Relaxed surfaces of N8C6Mn3S3 (P-6)

Miller indices refer to the conventional cell with roughly a = 7.1 Å, c = 6.7 Å. A slab's termination, or an adsorbate's site, needn't be the most stable one. Unless it was free, the lattice is the bulk crystal's, which may come from another functional.

A (0001) slab (12 C, 6 Mn, 16 N and 6 S atoms, net moment 10 μB), relaxed in r2SCAN+rVV10+U with the first 20 atoms held:
40
Lattice="7.0668 0 0 -3.5311 6.1185 0 0 0 24.4127" pbc="T T F"
N 2.321 0.021 10.518
N 4.733 0.019 10.518
N 7.059 0.007 10.518
C 1.188 0.692 10.518
C 5.868 0.7 10.518
N 1.167 2.016 10.518
N 5.883 2.017 10.518
C -0.014 2.627 10.518
N -0.006 4.086 10.518
N 2.376 4.102 10.518
N 4.681 4.105 10.518
C 3.524 4.748 10.518
C -1.266 4.823 10.518
C 1.263 4.809 10.518
Mn 4.648 0.056 13.895
S -1.076 1.983 13.895
Mn 1.299 2.056 13.895
Mn 4.707 3.956 13.895
S 2.353 4.162 13.895
S -1.22 6.041 13.895
S 3.517 2.069 6.896
Mn 2.363 0.049 7.25
Mn 5.843 2.073 7.249
S -0.004 4.103 7.193
S 7.047 0.016 7.309
Mn 2.353 4.068 7.25
N 1.477 1.893 16.722
C 1.601 0.578 16.989
N -0.777 6.038 16.972
N -1.93 3.981 17.143
C -0.817 4.714 17.16
C 0.427 2.502 17.287
N 0.44 3.99 17.295
N 2.816 3.977 17.35
C 3.975 4.615 17.27
N -3.092 6.007 17.305
C 1.709 4.703 17.447
C 6.342 0.577 17.635
N 1.67 6.014 17.731
N -0.616 1.898 17.847
